Relaxed structures: R-3m CaCN2(11-20) on P4mm BaTiO3(110)

3 cells of CaCN2(11-20) on 4 of BaTiO3(110), with [4-40-1] along [1-12]; the film is strained by +0.7% and −4.3% in the plane and +1.4% along its normal. The learned potential PET-MAD placed the film on the substrate, for up to three pairs of terminations. DFT then relaxed up to 6 Å on each side of the interface, with the rest of the substrate held and the rest of the film rigid, and the same atoms of each slab alone.

The strained slab of R-3m CaCN2(11-20) alone (30 C, 30 Ca and 60 N atoms), relaxed in r2SCAN+rVV10:
120
Lattice="8.0758 5.6231 0 -8.0758 5.6231 0 0 0 30.24" pbc="T T F"
N -3.993 4.48 6.797
N 1.392 4.48 6.796
C -5.094 5.02 6.803
C 0.29 5.02 6.803
C 5.673 5.02 6.803
N -6.196 5.561 6.812
N -0.811 5.561 6.813
N 4.572 5.562 6.813
N -1.301 10.103 6.797
Ca 1.636 2.21 6.91
Ca -1.057 7.833 6.91
Ca 4.327 7.833 6.91
Ca -2.411 5.027 8.54
Ca 2.972 5.026 8.54
Ca 0.28 10.65 8.54
N 0.095 1.826 8.632
C -1.065 2.215 8.642
N -2.225 2.604 8.647
N 3.158 2.604 8.647
N -2.597 7.45 8.632
N 2.787 7.449 8.632
C -3.757 7.838 8.642
C 1.627 7.839 8.642
N 0.466 8.227 8.647
Ca 1.618 2.221 10.504
N -3.945 4.649 10.462
N 1.439 4.649 10.462
C -5.111 5.033 10.467
C 0.273 5.033 10.467
C 5.657 5.033 10.467
N -6.277 5.417 10.472
N -0.893 5.417 10.472
N 4.491 5.417 10.472
Ca -1.074 7.844 10.505
Ca 4.31 7.844 10.504
N -1.253 10.272 10.462
N 0.079 1.838 12.331
C -1.078 2.224 12.334
N -2.235 2.611 12.334
N 3.149 2.611 12.334
Ca -2.424 5.036 12.333
Ca 2.96 5.036 12.333
N -2.613 7.461 12.331
N 2.771 7.461 12.331
C -3.77 7.847 12.334
C 1.614 7.847 12.334
N 0.457 8.234 12.334
Ca 0.268 10.659 12.333
Ca 1.614 2.225 14.191
N -3.959 4.65 14.19
N 1.425 4.65 14.19
C -5.116 5.036 14.192
C 0.268 5.035 14.192
C 5.652 5.035 14.192
N -6.273 5.422 14.193
N -0.889 5.422 14.193
N 4.495 5.422 14.193
Ca -1.078 7.848 14.191
Ca 4.306 7.848 14.191
N -1.267 10.273 14.19
N 0.079 1.838 16.048
Ca -2.424 5.036 16.05
Ca 2.96 5.036 16.05
N -2.613 7.461 16.048
N 2.771 7.461 16.048
Ca 0.268 10.659 16.05
C -1.078 2.224 16.051
N -2.235 2.611 16.051
N 3.149 2.611 16.051
C -3.77 7.847 16.051
C 1.614 7.847 16.051
N 0.457 8.234 16.051
Ca 1.614 2.225 17.908
N -3.959 4.65 17.907
N 1.425 4.65 17.907
C -5.116 5.036 17.909
C 0.268 5.035 17.909
C 5.652 5.035 17.909
N -6.273 5.422 17.91
N -0.889 5.422 17.91
N 4.495 5.422 17.91
Ca -1.078 7.848 17.908
Ca 4.306 7.848 17.908
N -1.267 10.273 17.907
Ca -2.43 5.038 19.739
Ca 2.954 5.038 19.739
Ca 0.262 10.661 19.739
N 0.085 1.847 19.792
C -1.08 2.227 19.799
N -2.245 2.607 19.801
N 3.139 2.607 19.801
N -2.607 7.47 19.792
N 2.777 7.47 19.792
C -3.772 7.85 19.799
C 1.612 7.85 19.799
N 0.447 8.23 19.801
N -3.97 4.644 21.597
N 1.414 4.644 21.597
C -5.125 5.038 21.595
C 0.259 5.038 21.595
C 5.643 5.038 21.595
N -6.28 5.433 21.609
N -0.896 5.433 21.609
N 4.487 5.433 21.609
N -1.278 10.267 21.597
Ca 1.604 2.227 21.726
Ca -1.087 7.85 21.726
Ca 4.296 7.85 21.726
Ca -2.441 5.042 23.333
Ca 2.943 5.042 23.333
Ca 0.251 10.665 23.333
N 0.011 1.694 23.48
C -1.09 2.232 23.5
N -2.195 2.766 23.495
N 3.189 2.766 23.495
N -2.68 7.318 23.48
N 2.703 7.318 23.48
C -3.782 7.855 23.5
C 1.601 7.855 23.5
N 0.497 8.389 23.495
